Relaxed structures: Pnma Bi2S3(100) on I-42d CuInSe2(110)

2 cells of Bi2S3(100) on 2 of CuInSe2(110), with [010] along [1-10]; the film is strained by +4.6% and +2.6% in the plane and −2.4% along its normal. The learned potential PET-MAD placed the film on the substrate, for up to three pairs of terminations. DFT then relaxed up to 6 Å on each side of the interface, with the rest of the substrate held and the rest of the film rigid, and the same atoms of each slab alone.

The interface (32 Bi, 22 Cu, 22 In, 48 S and 44 Se atoms), relaxed in r2SCAN+rVV10:
168
Lattice="4.7131 6.689 0 -9.4933 6.689 0 0 0 57.6" pbc="T T F"
Se -6.941 7.616 6.61
Se 0.162 7.616 6.61
Se -2.388 4.078 6.777
Se -4.778 10.767 6.777
In -9.012 6.515 7.481
In -1.908 6.515 7.481
Cu -6.826 9.763 7.498
Cu 0.277 9.763 7.498
Cu -6.184 6.815 8.719
Cu 0.919 6.815 8.719
Se -5.91 4.343 8.822
Se 1.193 4.343 8.822
In -1.187 3.265 8.924
In -3.577 9.954 8.924
Se -3.761 7.378 9.054
Se 3.342 7.378 9.054
Se -7.209 7.451 10.823
Se -0.106 7.451 10.823
In -4.744 3.377 10.946
In 2.359 3.377 10.946
Cu -2.399 6.683 10.93
Cu 4.705 6.683 10.93
Se -2.302 4.273 11.08
Se -4.692 10.962 11.08
Se -1.115 0.937 12.871
Se -3.506 7.626 12.871
Cu -1.195 3.345 12.994
In -5.942 6.689 12.994
In 1.161 6.689 12.994
Cu -3.585 10.034 12.994
Se 1.099 4.08 13.118
Se -1.291 10.769 13.118
Se -2.453 4.08 14.916
Se -4.843 10.769 14.916
In 0 0 15.04
Cu -4.747 3.344 15.04
Cu 2.357 3.344 15.04
In -2.39 6.689 15.04
Se -7.057 7.626 15.164
Se 0.046 7.626 15.164
Se -5.862 4.282 16.962
Se 1.241 4.282 16.962
In -1.195 3.345 17.086
Cu -5.942 6.689 17.086
Cu 1.161 6.689 17.086
In -3.585 10.034 17.086
Se -3.648 7.424 17.209
Se 3.455 7.424 17.209
Se -7.199 7.424 19.008
Se -0.096 7.424 19.008
Cu 0 0 19.131
In -4.747 3.344 19.131
In 2.357 3.344 19.131
Cu -2.39 6.689 19.131
Se -2.31 4.282 19.255
Se -4.701 10.971 19.255
Se -1.115 0.937 21.053
Se -3.506 7.626 21.053
Cu -1.195 3.345 21.177
In -5.942 6.689 21.177
In 1.161 6.689 21.177
Cu -3.585 10.034 21.177
Se 1.099 4.08 21.301
Se -1.291 10.769 21.301
Se -4.888 10.788 23.045
Se -2.41 4.049 23.128
In -2.366 6.663 23.192
Cu 0.002 10.002 23.21
Cu 2.305 3.41 23.295
In 4.655 6.699 23.271
Se -7.121 7.675 23.295
Se 0.072 7.596 23.384
Se -5.914 4.357 25.017
Cu -6.084 6.782 25.234
In -3.623 10.046 25.197
In -1.047 3.348 25.268
Se 1.322 4.363 25.281
Se -3.734 7.425 25.272
Cu 1.092 6.821 25.487
Se 3.449 7.444 25.496
In 0.204 9.645 26.607
Cu -2.171 6.47 26.703
In -6.894 9.756 27.239
Se -7.057 7.252 27.299
Se -2.387 4.225 27.393
Cu -9.36 6.663 27.364
Se -4.591 10.921 27.376
Se -0.164 7.316 27.495
S -0.634 0.465 29.469
S 1.706 3.819 29.581
Bi -0.905 3.116 30.169
Bi 1.473 6.529 30.169
S -6.5 7.103 30.677
S -4.147 10.446 30.678
S -1.229 5.889 31.239
S -3.602 2.553 31.25
Bi -8.763 6.195 31.695
Bi -6.278 9.441 31.817
Bi -1.923 8.893 32.142
Bi -4.3 5.527 32.151
S -0.076 2.54 32.551
S 2.306 5.926 32.562
S -6.529 4.61 33.261
S -4.186 7.973 33.263
Bi -2.674 1.895 33.617
Bi -0.341 5.267 33.603
S -2.988 4.638 34.262
S -0.645 7.961 34.258
S -6.594 9.646 35.073
S -4.237 12.99 35.073
Bi -6.323 6.945 35.691
Bi -3.967 10.289 35.691
S -0.654 2.974 36.133
S 1.702 6.319 36.133
S -6.003 4.239 36.863
S -3.647 7.583 36.863
Bi -0.752 0.543 37.233
Bi 1.605 3.887 37.233
Bi -2.934 4.571 37.663
Bi -0.578 7.915 37.663
S -7.187 7.573 38.037
S -4.83 10.918 38.037
S -3.033 2.144 38.767
S -0.676 5.489 38.767
Bi -6.868 4.866 39.209
Bi -4.511 8.21 39.209
S -4.236 5.504 39.819
S -1.88 8.849 39.819
S -0.66 0.481 40.632
S 1.697 3.826 40.632
Bi -0.93 3.18 41.258
Bi 1.427 6.525 41.258
S -6.597 7.148 41.695
S -4.241 10.492 41.695
S -3.614 2.546 42.411
S -1.258 5.891 42.411
Bi -6.497 9.582 42.791
Bi -4.141 12.926 42.791
Bi -4.316 5.546 43.219
Bi -1.959 8.89 43.219
S -0.066 2.547 43.602
S 2.29 5.891 43.602
S -6.575 4.632 44.317
S -4.218 7.976 44.317
Bi -0.391 5.26 44.753
Bi 1.966 8.604 44.753
S -3.019 4.618 45.379
S -0.662 7.962 45.379
S -8.944 6.313 46.185
S -6.588 9.658 46.185
Bi -6.299 6.953 46.839
Bi -3.942 10.297 46.839
S -0.631 2.961 47.256
S 1.726 6.305 47.256
S -6.001 4.241 47.902
S -3.644 7.585 47.902
Bi -0.699 0.504 48.338
Bi 1.658 3.848 48.338
Bi -2.723 4.431 48.872
Bi -0.366 7.776 48.872
S -7.209 7.596 49.175
S -4.852 10.94 49.175
S -2.951 2.088 50.049
S -0.595 5.432 50.049
Bi -6.732 4.755 50.263
Bi -4.375 8.1 50.263
S -4.211 5.483 50.931
S -1.855 8.827 50.931

The strained slab of Pnma Bi2S3(100) alone (32 Bi and 48 S atoms), relaxed in r2SCAN+rVV10:
80
Lattice="4.7131 6.689 0 -9.4933 6.689 0 0 0 34.56" pbc="T T F"
S 1.721 3.779 6.592
S 4.078 7.124 6.594
Bi -0.804 3.057 7.262
Bi 1.551 6.401 7.262
S -6.519 7.084 7.51
S -4.163 10.429 7.51
S -1.278 5.894 8.34
S 1.079 9.237 8.34
Bi -6.314 9.441 8.669
Bi -3.957 12.785 8.67
Bi -4.276 5.502 9.182
Bi -1.919 8.846 9.182
S -0.086 2.551 9.628
S 2.271 5.895 9.628
S -4.202 7.954 10.262
S -1.846 11.298 10.262
Bi -0.383 5.26 10.684
Bi 1.973 8.605 10.685
S -3.035 4.628 11.332
S -0.678 7.973 11.333
S -6.594 9.628 12.128
S -4.237 12.972 12.128
Bi -6.323 6.927 12.746
Bi -3.967 10.271 12.746
S -0.654 2.956 13.188
S 1.702 6.301 13.188
S -3.647 7.566 13.918
S -1.29 10.91 13.918
Bi 1.605 3.869 14.288
Bi 3.961 7.214 14.288
Bi -2.934 4.553 14.717
Bi -0.578 7.897 14.717
S -7.187 7.555 15.092
S -4.83 10.9 15.092
S -0.676 5.471 15.822
S 1.68 8.815 15.822
Bi -6.868 4.848 16.264
Bi -4.511 8.192 16.264
S -4.236 5.487 16.874
S -1.88 8.831 16.874
S 1.697 3.808 17.687
S 4.054 7.152 17.687
Bi -0.93 3.162 18.312
Bi 1.427 6.507 18.312
S -6.597 7.13 18.75
S -4.241 10.475 18.75
S -1.258 5.873 19.466
S 1.099 9.217 19.466
Bi -6.497 9.564 19.846
Bi -4.141 12.908 19.846
Bi -4.316 5.528 20.274
Bi -1.959 8.872 20.274
S -0.066 2.529 20.657
S 2.29 5.874 20.657
S -4.218 7.958 21.372
S -1.861 11.303 21.372
Bi -0.391 5.242 21.807
Bi 1.966 8.586 21.807
S -3.019 4.6 22.433
S -0.662 7.945 22.433
S -6.588 9.64 23.239
S -4.231 12.984 23.239
Bi -6.299 6.935 23.893
Bi -3.942 10.279 23.893
S -0.631 2.943 24.31
S 1.726 6.287 24.31
S -3.644 7.567 24.957
S -1.288 10.912 24.957
Bi 1.658 3.83 25.393
Bi 4.014 7.175 25.393
Bi -2.723 4.413 25.927
Bi -0.366 7.758 25.927
S -7.209 7.578 26.229
S -4.852 10.922 26.229
S -0.595 5.414 27.104
S 1.762 8.759 27.104
Bi -4.375 8.082 27.318
Bi -2.018 11.426 27.318
S -4.211 5.465 27.986
S -1.855 8.809 27.986
